Relaxed structures from a DFT study of Al on Si's site at the Si core of the basal 30° Shockley partial in SiC (P63mc)

They can include metastable forms and reference structures, such as a clean host or a free molecule. Learned potentials proposed many of the starting structures, and made any amorphous part.

The defect in the dipole's cell (AlC448Si447, charge -1), relaxed in r2SCAN:
896
Lattice="19.1785 -20.1684 -0.681 18.2296 20.1684 0.7312 0 0 12.3107" pbc="T T T"
Si 11.869 0.266 0.047
Si 20.816 -2.2 0.133
C 15.395 -0.33 0.087
C 17.27 -17.957 0.193
Si 20.833 -17.333 0.196
C 20.886 -15.442 0.249
C 20.894 -5.353 0.241
Si 19.105 -4.728 0.228
C 19.049 -2.833 0.158
C 24.413 -2.797 0.188
Si 15.491 -2.218 0.193
Si 26.202 -2.143 0.17
C 15.552 -15.434 0.287
Si 19.111 -14.81 0.26
C 19.14 -12.914 0.291
C 24.501 -12.927 0.313
Si 15.584 -12.288 0.326
Si 20.924 -12.29 0.291
C 15.592 -10.403 0.325
C 20.931 -10.399 0.302
Si 17.368 -9.772 0.302
Si 22.713 -9.762 0.322
C 17.361 -7.879 0.284
C 22.704 -7.862 0.315
Si 15.582 -7.26 0.299
Si 20.918 -7.243 0.282
C 15.561 -5.375 0.271
Si 13.782 -4.755 0.312
Si 24.473 -4.692 0.275
C 13.741 -2.862 0.276
Si 10.25 -2.317 0.337
C 13.806 -12.901 0.366
C 10.257 -10.389 0.428
C 26.287 -10.404 0.382
Si 12.037 -9.774 0.376
Si 28.071 -9.764 0.448
C 12.033 -7.891 0.357
Si 10.253 -7.285 0.418
Si 26.284 -7.208 0.388
C 10.249 -5.412 0.421
C 26.276 -5.304 0.354
C 28.066 -7.856 0.474
Si 8.479 -4.784 0.496
C 8.487 -2.906 0.535
C 31.68 -5.358 0.596
Si 29.904 -4.679 0.55
Si 8.667 0.249 0.592
C 3.221 -2.845 0.666
C 29.999 -2.824 0.678
Si 4.998 -2.221 0.65
Si 31.753 -2.2 0.705
C 5.074 -0.327 0.749
C 31.884 -0.296 0.845
Si 3.324 0.312 0.777
Si 35.418 0.319 0.839
Si 30.142 0.357 0.907
C 3.425 2.203 0.874
Si 7.05 2.788 0.938
C 8.847 2.115 0.989
C 30.209 2.26 1.038
Si 33.736 2.843 0.963
C 7.09 4.685 0.996
Si 5.302 5.339 0.964
Si 7.111 7.862 1.04
Si 28.482 2.974 1.147
Si 10.698 5.298 1.122
Si 32.016 5.375 1.072
C 10.69 7.211 1.123
C 28.491 4.833 1.167
Si 26.711 5.421 1.242
C 26.708 7.3 1.233
Si 12.473 7.854 1.205
Si 28.488 7.904 1.174
C 12.465 9.752 1.215
Si 24.927 10.399 1.228
C 24.93 12.281 1.223
Si 12.473 12.925 1.246
C 24.997 2.254 1.318
C 12.498 4.683 1.259
C 23.182 4.754 1.323
Si 16.079 5.35 1.328
Si 21.406 5.372 1.343
C 16.054 7.245 1.284
C 21.385 7.265 1.31
Si 17.829 7.876 1.304
Si 23.155 7.897 1.285
C 17.82 9.764 1.292
C 23.15 9.777 1.266
Si 14.249 10.39 1.261
Si 19.598 10.399 1.292
C 14.256 12.287 1.282
C 19.606 12.292 1.3
Si 17.828 12.915 1.308
Si 23.159 12.909 1.27
C 17.856 14.804 1.339
C 23.175 14.792 1.301
Si 16.081 15.438 1.338
Si 21.41 15.431 1.337
Si 25.079 0.35 1.434
C 14.341 2.19 1.423
C 19.706 2.216 1.429
Si 12.525 2.787 1.354
Si 17.919 2.837 1.427
Si 23.226 2.863 1.373
C 17.866 4.726 1.359
C 16.136 17.333 1.401
Si 17.921 17.963 1.417
C 23.342 -0.295 1.526
Si 19.808 0.32 1.535
C 18.004 19.859 1.496
C 18.059 -0.321 1.575
Si 14.453 0.299 1.601
C 19.931 -17.959 1.721
Si 18.164 -17.33 1.74
C 16.392 -2.846 1.732
C 21.722 -2.822 1.696
Si 18.149 -2.21 1.686
Si 23.496 -2.181 1.688
C 12.663 -0.351 1.694
C 18.215 -15.439 1.794
Si 16.444 -14.806 1.825
Si 21.791 -14.815 1.797
C 21.818 -12.917 1.828
Si 18.25 -12.29 1.835
Si 23.605 -12.293 1.85
C 18.259 -10.402 1.84
Si 20.038 -9.768 1.837
C 14.694 -7.88 1.847
C 20.029 -7.872 1.823
Si 18.247 -7.252 1.816
C 18.224 -5.364 1.78
C 23.578 -5.335 1.816
Si 16.441 -4.739 1.792
Si 21.781 -4.717 1.774
C 27.211 -2.723 1.803
Si 12.828 -2.233 1.808
C 16.47 -12.912 1.856
Si 12.924 -12.275 1.915
C 12.927 -10.396 1.907
C 23.608 -10.398 1.867
Si 14.702 -9.771 1.867
Si 25.393 -9.759 1.912
C 25.385 -7.85 1.917
Si 12.913 -7.266 1.883
Si 23.597 -7.229 1.858
C 12.894 -5.378 1.867
Si 11.114 -4.758 1.944
Si 27.193 -4.653 1.893
Si 9.365 -9.774 1.975
C 9.363 -7.898 1.962
Si 7.59 -7.276 2.022
Si 28.964 -7.22 2.031
C 7.598 -5.4 2.045
C 28.974 -5.324 2.049
C 11.067 -2.831 1.951
Si 5.839 -4.75 2.105
Si 7.665 -2.259 2.117
Si 29.075 -2.163 2.138
Si 32.583 -4.718 2.158
C 5.877 -2.856 2.163
C 32.655 -2.824 2.24
Si 2.348 -2.209 2.216
C 7.826 -0.367 2.195
Si 34.437 -2.202 2.272
C 2.42 -0.314 2.294
Si 0.665 0.318 2.317
Si 6.025 0.288 2.277
Si 27.638 0.549 2.347
C 34.525 -0.305 2.369
Si 32.76 0.327 2.403
C 6.125 2.175 2.445
Si 4.343 2.82 2.43
C 29.277 -0.288 2.458
C 32.847 2.221 2.5
C 4.394 4.713 2.487
Si 9.781 2.728 2.62
Si 31.093 2.866 2.571
C 9.791 4.645 2.625
C 31.128 4.757 2.62
Si 8 5.31 2.559
C 8.008 7.221 2.584
C 27.62 2.372 2.711
Si 29.371 5.42 2.697
C 29.377 7.299 2.705
Si 9.792 7.851 2.652
C 9.787 9.754 2.678
Si 11.569 10.395 2.745
Si 25.854 2.916 2.827
C 25.828 4.793 2.8
Si 13.396 5.33 2.799
Si 24.056 5.396 2.846
C 13.376 7.23 2.76
C 24.044 7.283 2.821
Si 15.155 7.866 2.811
Si 20.495 7.884 2.846
Si 25.818 7.903 2.778
C 15.145 9.758 2.807
C 20.487 9.77 2.83
C 25.816 9.778 2.759
Si 16.926 10.394 2.829
Si 22.263 10.402 2.81
C 11.57 12.299 2.771
C 16.934 12.29 2.842
C 22.269 12.291 2.811
Si 15.153 12.916 2.83
Si 20.496 12.915 2.839
C 11.607 2.136 2.896
C 22.356 2.231 2.932
C 15.192 4.713 2.868
C 20.528 4.736 2.894
Si 18.747 5.36 2.89
C 18.722 7.255 2.85
C 15.182 14.806 2.863
C 20.519 14.801 2.87
Si 18.75 15.436 2.888
C 18.798 17.329 2.946
C 26.053 -0.247 2.989
Si 22.448 0.334 3.046
C 17.038 2.206 2.976
Si 15.24 2.824 2.95
Si 20.578 2.847 2.953
C 15.403 -0.334 3.132
C 20.698 -0.311 3.093
Si 17.15 0.311 3.089
C 19.046 -2.834 3.239
Si 20.812 -2.199 3.213
C 17.271 -17.956 3.271
Si 20.834 -17.334 3.272
C 20.887 -15.443 3.327
Si 19.112 -14.81 3.338
C 15.562 -5.375 3.346
C 20.893 -5.354 3.32
Si 19.104 -4.729 3.307
C 13.742 -2.866 3.333
C 24.446 -2.787 3.257
Si 15.491 -2.222 3.258
Si 26.242 -2.12 3.268
Si 11.792 0.256 3.295
C 15.553 -15.433 3.365
C 13.807 -12.901 3.444
C 19.14 -12.914 3.369
C 24.499 -12.924 3.391
Si 15.585 -12.288 3.402
Si 20.924 -12.29 3.368
C 15.592 -10.403 3.4
C 20.93 -10.399 3.379
Si 17.368 -9.772 3.379
Si 22.713 -9.763 3.4
C 12.033 -7.891 3.434
C 17.361 -7.879 3.36
C 22.703 -7.864 3.393
Si 15.582 -7.261 3.376
Si 20.917 -7.244 3.36
C 26.281 -5.3 3.429
Si 13.783 -4.757 3.384
Si 24.48 -4.689 3.351
C 10.256 -10.388 3.506
C 26.287 -10.405 3.46
Si 12.037 -9.774 3.452
Si 28.07 -9.767 3.526
Si 10.253 -7.286 3.486
Si 26.285 -7.21 3.465
C 10.248 -5.415 3.492
C 28.065 -7.859 3.552
Si 8.476 -4.79 3.585
Si 29.891 -4.694 3.622
C 8.474 -2.916 3.646
Si 10.229 -2.315 3.598
C 31.673 -5.35 3.673
C 3.222 -2.844 3.737
C 29.937 -2.8 3.707
Si 5 -2.221 3.719
Si 31.75 -2.189 3.777
C 5.083 -0.326 3.792
Si 3.328 0.312 3.834
Si 8.594 0.263 3.841
C 31.862 -0.293 3.937
Si 35.422 0.32 3.918
C 3.427 2.202 3.948
Si 30.1 0.351 4.007
Si 7.035 2.803 4.023
Si 33.738 2.844 4.041
Si 5.299 5.343 4.043
C 8.812 2.139 4.085
C 30.206 2.243 4.114
C 7.082 4.695 4.075
Si 7.111 7.861 4.117
C 10.218 -0.506 4.16
Si 28.475 2.926 4.233
C 28.487 4.805 4.248
Si 10.7 5.298 4.196
Si 32.018 5.376 4.15
C 10.691 7.211 4.199
C 12.503 4.688 4.33
Si 26.713 5.414 4.32
C 26.71 7.296 4.31
Si 12.473 7.854 4.283
Si 28.487 7.907 4.252
C 12.465 9.752 4.293
C 23.151 9.777 4.343
Si 14.249 10.391 4.339
Si 24.927 10.4 4.305
C 24.93 12.282 4.3
Si 12.471 12.926 4.324
Si 23.159 12.909 4.345
C 24.998 2.261 4.392
Si 12.538 2.797 4.426
Si 23.226 2.864 4.448
C 17.865 4.725 4.437
C 23.183 4.754 4.4
Si 16.077 5.348 4.406
Si 21.406 5.372 4.42
C 16.053 7.244 4.362
C 21.385 7.265 4.387
Si 17.829 7.876 4.382
Si 23.155 7.896 4.362
C 17.819 9.764 4.37
Si 19.598 10.399 4.37
C 14.254 12.29 4.359
C 19.605 12.292 4.378
Si 17.828 12.915 4.386
C 17.856 14.804 4.418
C 23.176 14.793 4.374
Si 16.083 15.438 4.416
Si 21.411 15.431 4.412
Si 25.116 0.366 4.497
C 14.358 2.191 4.495
C 19.703 2.215 4.507
Si 17.916 2.835 4.506
C 16.142 17.333 4.482
Si 17.925 17.963 4.497
C 23.362 -0.289 4.586
Si 19.797 0.32 4.614
C 18.005 19.859 4.576
C 18.04 -0.32 4.655
Si 14.537 0.298 4.663
C 19.934 -17.96 4.798
Si 18.166 -17.331 4.818
Si 21.784 -4.717 4.849
C 16.38 -2.842 4.811
C 21.731 -2.82 4.768
Si 18.141 -2.209 4.764
Si 23.508 -2.176 4.758
C 12.847 -0.366 4.751
C 18.216 -15.44 4.872
Si 16.445 -14.806 4.904
Si 21.788 -14.812 4.876
C 16.47 -12.912 4.933
C 21.816 -12.915 4.906
Si 18.25 -12.29 4.913
Si 23.605 -12.294 4.928
C 18.258 -10.402 4.917
C 23.608 -10.398 4.946
Si 14.707 -9.777 4.945
Si 20.037 -9.768 4.915
C 14.705 -7.893 4.924
C 20.027 -7.873 4.901
Si 18.245 -7.253 4.893
Si 23.597 -7.23 4.934
C 12.927 -5.418 4.944
C 18.22 -5.364 4.857
C 23.58 -5.336 4.889
Si 16.436 -4.737 4.87
C 27.196 -2.732 4.891
Si 12.874 -2.26 4.881
Si 12.924 -12.274 4.992
C 12.928 -10.395 4.985
Si 25.393 -9.76 4.989
C 9.365 -7.89 5.041
C 25.386 -7.85 4.993
Si 12.93 -7.286 4.961
Si 11.154 -4.837 5.018
Si 27.188 -4.657 4.976
C 11.167 -3.007 5.02
Si 9.366 -9.77 5.054
Si 7.588 -7.277 5.101
Si 28.963 -7.224 5.109
C 7.591 -5.404 5.125
C 28.972 -5.324 5.126
Si 5.829 -4.756 5.184
Si 32.582 -4.722 5.236
C 5.844 -2.869 5.243
Si 7.602 -2.25 5.199
Si 29.025 -2.148 5.223
C 32.642 -2.828 5.306
Si 2.356 -2.209 5.294
Si 34.435 -2.203 5.345
C 7.615 -0.357 5.296
C 2.439 -0.313 5.37
C 34.528 -0.306 5.443
Si 0.674 0.317 5.394
Si 5.928 0.304 5.369
C 29.162 -0.261 5.52
Si 32.771 0.327 5.475
C 6.101 2.189 5.525
Si 4.332 2.832 5.51
C 32.849 2.22 5.576
Si 31.095 2.861 5.645
C 4.387 4.72 5.565
Si 8.002 5.311 5.636
Si 9.8 2.741 5.687
C 9.797 4.652 5.702
C 31.128 4.753 5.694
C 8.008 7.221 5.662
Si 9.793 7.85 5.729
C 27.591 2.372 5.783
Si 29.372 5.419 5.767
C 13.375 7.228 5.839
C 29.378 7.298 5.779
C 9.787 9.753 5.755
C 25.817 9.78 5.836
Si 11.569 10.394 5.822
C 11.569 12.299 5.849
C 10.245 -0.515 5.9
Si 25.838 2.925 5.902
C 15.19 4.712 5.948
C 25.822 4.798 5.879
Si 13.394 5.326 5.88
Si 24.053 5.399 5.923
C 18.723 7.255 5.928
C 24.043 7.285 5.899
Si 15.154 7.866 5.888
Si 20.495 7.884 5.924
Si 25.819 7.904 5.855
C 15.145 9.758 5.884
C 20.488 9.77 5.907
Si 16.926 10.394 5.906
Si 22.264 10.403 5.887
C 16.933 12.29 5.92
C 22.27 12.292 5.889
Si 15.153 12.916 5.908
Si 20.497 12.915 5.917
C 15.181 14.806 5.939
C 20.521 14.802 5.948
C 25.947 -0.287 6.047
C 11.638 2.154 5.956
C 22.359 2.229 6.008
Si 15.236 2.823 6.031
Si 20.58 2.846 6.03
C 20.529 4.735 5.971
Si 18.748 5.36 5.967
Si 18.752 15.436 5.966
C 18.804 17.331 6.024
Si 22.458 0.334 6.113
Si 27.591 0.55 6.147
C 17.035 2.206 6.058
C 15.395 -0.33 6.243
C 20.705 -0.312 6.164
Si 11.869 0.266 6.202
Si 17.146 0.311 6.187
C 17.27 -17.957 6.348
C 19.048 -2.834 6.312
C 24.428 -2.802 6.336
Si 15.491 -2.219 6.349
Si 20.814 -2.2 6.285
Si 20.833 -17.333 6.351
C 15.552 -15.434 6.442
C 20.886 -15.443 6.405
Si 19.112 -14.81 6.416
C 19.14 -12.914 6.446
Si 20.924 -12.29 6.447
C 17.361 -7.879 6.439
Si 20.917 -7.244 6.437
C 15.561 -5.375 6.427
C 20.893 -5.355 6.394
Si 19.104 -4.729 6.383
Si 24.472 -4.697 6.429
C 13.741 -2.862 6.431
Si 26.211 -2.143 6.352
C 13.806 -12.901 6.52
C 24.5 -12.928 6.469
Si 15.584 -12.288 6.481
C 15.592 -10.403 6.481
C 20.93 -10.399 6.457
C 26.287 -10.406 6.537
Si 12.036 -9.774 6.532
Si 17.368 -9.772 6.457
Si 22.713 -9.763 6.477
C 12.033 -7.891 6.512
C 22.703 -7.863 6.469
Si 15.582 -7.261 6.454
Si 26.283 -7.212 6.543
C 26.277 -5.303 6.506
Si 13.782 -4.755 6.467
Si 10.25 -2.317 6.492
C 10.257 -10.39 6.583
Si 28.07 -9.768 6.604
C 28.064 -7.861 6.628
Si 10.253 -7.285 6.573
C 10.249 -5.412 6.577
Si 8.479 -4.784 6.651
Si 29.892 -4.697 6.696
C 8.487 -2.905 6.691
C 29.937 -2.801 6.747
Si 8.667 0.249 6.747
C 31.674 -5.351 6.751
C 3.222 -2.845 6.822
Si 4.999 -2.221 6.806
Si 31.752 -2.197 6.849
C 5.074 -0.327 6.904
Si 3.324 0.312 6.933
C 31.88 -0.299 6.996
Si 35.419 0.319 6.995
C 3.425 2.203 7.029
Si 30.139 0.338 7.076
C 8.847 2.115 7.144
Si 7.05 2.788 7.093
Si 33.737 2.843 7.12
Si 5.302 5.338 7.12
C 30.203 2.242 7.185
C 7.09 4.685 7.151
Si 32.017 5.375 7.226
Si 7.111 7.86 7.195
Si 28.48 2.966 7.304
C 28.491 4.826 7.322
Si 10.698 5.298 7.277
C 10.69 7.211 7.279
Si 28.488 7.904 7.329
C 12.498 4.683 7.414
Si 26.711 5.418 7.398
C 16.054 7.245 7.439
C 26.709 7.298 7.388
Si 12.473 7.854 7.361
Si 23.155 7.896 7.44
C 12.465 9.752 7.37
C 17.82 9.764 7.447
C 23.15 9.776 7.421
Si 14.249 10.391 7.417
Si 19.598 10.399 7.448
Si 24.927 10.399 7.383
C 14.254 12.29 7.437
C 24.93 12.281 7.379
Si 12.471 12.925 7.403
Si 23.159 12.909 7.425
C 24.997 2.251 7.473
Si 12.525 2.787 7.509
Si 23.225 2.862 7.528
C 17.866 4.726 7.514
C 23.183 4.753 7.478
Si 16.079 5.35 7.483
Si 21.406 5.372 7.498
C 21.385 7.264 7.465
Si 17.829 7.876 7.46
C 19.605 12.292 7.455
Si 17.828 12.915 7.463
C 17.856 14.804 7.494
C 23.175 14.792 7.456
Si 16.082 15.438 7.494
Si 21.411 15.431 7.492
Si 25.075 0.347 7.595
C 14.341 2.19 7.578
C 19.706 2.215 7.584
Si 17.919 2.837 7.583
C 16.141 17.333 7.555
Si 17.925 17.963 7.572
C 18.058 -0.321 7.73
C 23.338 -0.298 7.679
Si 19.808 0.32 7.69
C 18.004 19.859 7.651
C 21.719 -2.824 7.845
Si 18.149 -2.21 7.84
Si 23.492 -2.185 7.839
C 12.663 -0.351 7.85
Si 14.453 0.299 7.756
C 19.931 -17.959 7.876
Si 18.164 -17.33 7.896
C 18.215 -15.44 7.95
C 18.224 -5.365 7.935
Si 16.441 -4.739 7.947
Si 21.78 -4.719 7.927
C 16.392 -2.846 7.887
Si 16.445 -14.807 7.981
Si 21.791 -14.816 7.953
C 16.47 -12.912 8.011
C 21.817 -12.917 7.984
Si 18.25 -12.29 7.99
Si 23.605 -12.294 8.005
C 18.259 -10.402 7.995
C 23.608 -10.399 8.023
Si 14.702 -9.771 8.022
Si 20.038 -9.768 7.993
C 14.694 -7.88 8.002
C 20.029 -7.872 7.978
Si 12.913 -7.266 8.039
Si 18.247 -7.253 7.971
Si 23.596 -7.232 8.012
C 12.894 -5.378 8.023
C 23.576 -5.339 7.968
C 27.2 -2.727 7.965
Si 12.828 -2.233 7.963
Si 12.924 -12.275 8.07
C 12.927 -10.396 8.062
Si 9.365 -9.774 8.131
Si 25.393 -9.761 8.066
C 9.363 -7.898 8.117
C 25.384 -7.854 8.07
Si 11.114 -4.758 8.099
Si 27.19 -4.658 8.054
C 11.067 -2.831 8.106
Si 7.59 -7.276 8.178
Si 28.963 -7.224 8.185
C 7.598 -5.4 8.201
C 28.972 -5.329 8.198
Si 5.839 -4.75 8.261
Si 32.583 -4.721 8.317
C 5.877 -2.856 8.319
Si 7.665 -2.258 8.273
Si 29.064 -2.175 8.306
C 32.65 -2.826 8.379
Si 2.348 -2.209 8.372
Si 34.435 -2.203 8.42
C 7.827 -0.367 8.351
C 2.42 -0.314 8.449
Si 6.025 0.288 8.433
C 34.522 -0.306 8.522
Si 0.666 0.318 8.472
Si 27.635 0.539 8.51
C 29.273 -0.297 8.621
Si 32.757 0.323 8.565
C 6.125 2.175 8.6
Si 4.343 2.82 8.585
C 4.394 4.713 8.643
C 32.845 2.219 8.653
Si 31.092 2.862 8.725
Si 8 5.31 8.714
C 8.007 7.221 8.739
Si 9.781 2.728 8.775
C 9.791 4.645 8.78
C 31.127 4.755 8.77
Si 9.792 7.851 8.807
C 9.787 9.754 8.833
C 27.619 2.364 8.866
Si 29.371 5.418 8.852
C 13.376 7.23 8.915
C 29.377 7.298 8.86
Si 25.819 7.903 8.933
C 25.816 9.778 8.914
Si 11.569 10.394 8.9
C 11.57 12.297 8.926
Si 25.853 2.914 8.983
C 15.192 4.713 9.023
C 20.528 4.736 9.049
C 25.828 4.791 8.955
Si 13.396 5.33 8.955
Si 18.747 5.36 9.045
Si 24.056 5.395 9.001
C 18.722 7.255 9.005
C 24.044 7.282 8.977
Si 15.155 7.866 8.966
Si 20.495 7.884 9.001
C 15.146 9.757 8.961
C 20.487 9.77 8.985
Si 16.926 10.394 8.984
Si 22.263 10.402 8.965
C 16.934 12.29 8.997
C 22.269 12.291 8.966
Si 15.153 12.915 8.986
Si 20.496 12.915 8.994
C 15.183 14.805 9.016
C 20.519 14.801 9.025
Si 18.75 15.435 9.043
C 26.046 -0.255 9.143
C 11.607 2.136 9.052
C 17.038 2.206 9.131
C 22.356 2.229 9.086
Si 15.24 2.824 9.106
Si 20.579 2.846 9.108
C 18.798 17.329 9.102
C 20.698 -0.312 9.248
Si 17.151 0.31 9.244
Si 22.448 0.333 9.201
C 15.404 -0.334 9.287
C 17.269 -17.957 9.426
Si 20.834 -17.334 9.427
C 19.046 -2.834 9.394
C 24.422 -2.791 9.4
Si 15.492 -2.222 9.413
Si 20.813 -2.2 9.366
Si 26.218 -2.139 9.435
C 15.553 -15.434 9.519
C 20.887 -15.443 9.482
Si 19.112 -14.81 9.493
C 19.14 -12.914 9.524
C 24.499 -12.924 9.546
Si 20.924 -12.29 9.524
C 20.93 -10.399 9.535
Si 17.369 -9.772 9.534
C 17.361 -7.879 9.515
C 22.703 -7.864 9.548
Si 15.583 -7.261 9.531
Si 20.918 -7.244 9.516
C 15.562 -5.375 9.501
C 20.893 -5.354 9.474
Si 13.783 -4.757 9.539
Si 19.104 -4.729 9.462
Si 24.476 -4.691 9.503
C 13.742 -2.866 9.488
Si 11.792 0.256 9.451
C 13.806 -12.901 9.598
Si 15.584 -12.288 9.557
C 15.592 -10.403 9.555
C 26.287 -10.405 9.615
Si 12.037 -9.774 9.608
Si 22.713 -9.763 9.555
C 12.033 -7.891 9.589
Si 10.253 -7.287 9.641
Si 26.283 -7.213 9.618
C 10.248 -5.415 9.647
C 26.274 -5.314 9.577
C 10.257 -10.388 9.661
Si 28.071 -9.765 9.683
C 28.066 -7.857 9.707
Si 8.476 -4.79 9.74
C 31.68 -5.363 9.829
Si 29.901 -4.694 9.768
C 8.475 -2.916 9.802
C 29.977 -2.843 9.777
Si 10.229 -2.315 9.753
C 3.222 -2.844 9.893
Si 5 -2.221 9.875
Si 31.734 -2.201 9.922
C 5.083 -0.326 9.948
Si 3.328 0.312 9.99
Si 8.594 0.263 9.997
C 31.858 -0.298 10.091
Si 35.42 0.318 10.073
C 3.427 2.202 10.104
Si 30.094 0.35 10.185
C 8.812 2.139 10.241
Si 7.035 2.804 10.178
Si 33.736 2.843 10.197
C 7.082 4.695 10.23
Si 5.299 5.343 10.198
C 10.218 -0.506 10.315
C 30.209 2.251 10.263
Si 32.018 5.375 10.303
Si 7.111 7.862 10.273
Si 28.476 2.925 10.391
C 28.486 4.806 10.402
Si 10.7 5.298 10.352
C 10.691 7.211 10.355
Si 12.473 7.854 10.438
Si 28.487 7.906 10.407
C 12.465 9.752 10.448
C 24.998 2.262 10.548
C 12.503 4.688 10.485
Si 26.713 5.414 10.476
C 16.053 7.244 10.517
C 21.385 7.265 10.542
C 26.71 7.296 10.465
Si 17.829 7.876 10.538
Si 23.155 7.897 10.517
C 17.819 9.764 10.525
C 23.151 9.777 10.498
Si 14.25 10.389 10.494
Si 19.598 10.399 10.525
Si 24.927 10.4 10.46
C 14.257 12.286 10.515
C 19.606 12.292 10.533
C 24.93 12.283 10.455
Si 12.474 12.922 10.481
Si 17.828 12.915 10.542
Si 23.159 12.909 10.501
C 23.176 14.793 10.529
Si 12.538 2.797 10.581
Si 23.227 2.864 10.603
C 17.865 4.724 10.592
C 23.182 4.754 10.555
Si 16.077 5.348 10.561
Si 21.406 5.372 10.575
C 17.856 14.803 10.573
Si 16.082 15.438 10.572
Si 21.411 15.431 10.568
C 16.137 17.332 10.633
C 23.362 -0.289 10.741
Si 25.117 0.366 10.654
C 14.358 2.191 10.65
C 19.704 2.215 10.663
Si 17.917 2.835 10.661
Si 17.922 17.962 10.651
C 18.004 19.858 10.73
C 18.041 -0.32 10.811
Si 14.538 0.298 10.818
Si 19.799 0.319 10.77
C 21.727 -2.82 10.924
Si 18.143 -2.209 10.919
Si 23.502 -2.178 10.913
C 12.848 -0.366 10.906
C 19.933 -17.961 10.953
Si 18.165 -17.331 10.973
C 18.215 -15.44 11.027
Si 21.788 -14.811 11.031
Si 18.246 -7.252 11.049
C 18.221 -5.364 11.013
C 23.58 -5.335 11.045
Si 16.436 -4.737 11.026
Si 21.784 -4.716 11.005
C 16.381 -2.842 10.966
C 27.098 -2.762 11.011
Si 12.874 -2.26 11.037
Si 16.444 -14.807 11.058
C 16.47 -12.912 11.089
C 21.816 -12.914 11.062
Si 12.924 -12.274 11.147
Si 18.25 -12.29 11.068
Si 23.605 -12.293 11.084
C 12.928 -10.395 11.14
C 18.258 -10.402 11.073
C 23.608 -10.398 11.101
Si 14.707 -9.777 11.1
Si 20.037 -9.768 11.071
Si 25.393 -9.759 11.145
C 14.705 -7.893 11.08
C 20.028 -7.872 11.056
C 25.386 -7.85 11.149
Si 12.93 -7.286 11.116
Si 23.598 -7.229 11.09
C 12.928 -5.418 11.1
Si 27.172 -4.644 11.122
Si 9.366 -9.771 11.209
C 9.365 -7.89 11.196
Si 11.154 -4.837 11.173
C 11.167 -3.007 11.176
Si 7.589 -7.278 11.257
Si 28.964 -7.21 11.265
C 7.591 -5.404 11.281
C 28.971 -5.311 11.281
Si 5.829 -4.756 11.339
Si 32.581 -4.724 11.391
C 5.844 -2.869 11.398
Si 7.602 -2.25 11.354
Si 2.354 -2.209 11.449
Al 29.008 -2.156 11.379
C 32.639 -2.831 11.459
Si 34.428 -2.204 11.498
C 7.615 -0.357 11.451
C 2.439 -0.313 11.525
Si 0.673 0.316 11.549
Si 5.928 0.303 11.524
C 34.528 -0.308 11.597
Si 32.768 0.323 11.63
C 29.176 -0.184 11.702
C 6.101 2.189 11.68
C 32.848 2.22 11.731
Si 4.332 2.832 11.665
C 4.387 4.72 11.721
Si 9.8 2.741 11.842
Si 31.094 2.864 11.799
C 31.128 4.757 11.848
Si 8.002 5.311 11.791
C 8.008 7.221 11.817
C 27.584 2.388 11.942
C 9.797 4.653 11.857
Si 29.372 5.421 11.921
C 29.377 7.3 11.934
Si 9.793 7.851 11.885
C 9.787 9.753 11.911
C 25.819 4.804 12.034
Si 13.394 5.326 12.036
C 13.375 7.228 11.994
Si 15.155 7.865 12.044
Si 25.818 7.904 12.01
C 15.145 9.756 12.04
C 25.817 9.78 11.992
Si 11.568 10.396 11.978
Si 22.264 10.403 12.043
C 11.569 12.299 12.004
C 22.27 12.292 12.044
C 10.245 -0.515 12.055
C 11.638 2.155 12.111
Si 25.837 2.932 12.058
C 15.19 4.712 12.104
C 20.529 4.736 12.126
Si 18.748 5.36 12.123
Si 24.051 5.402 12.079
C 18.723 7.255 12.083
C 24.041 7.287 12.054
Si 20.495 7.884 12.079
C 20.488 9.77 12.063
Si 16.926 10.394 12.062
C 16.935 12.289 12.075
Si 15.154 12.915 12.063
Si 20.497 12.915 12.072
C 15.183 14.805 12.095
C 20.52 14.802 12.103
Si 18.751 15.436 12.121
C 25.951 -0.28 12.201
C 17.035 2.206 12.213
C 22.36 2.23 12.164
Si 15.237 2.823 12.186
Si 20.581 2.846 12.186
C 18.801 17.331 12.179
C 20.706 -0.311 12.321
Si 17.146 0.311 12.342
Si 22.46 0.333 12.269
Si 27.601 0.563 12.298
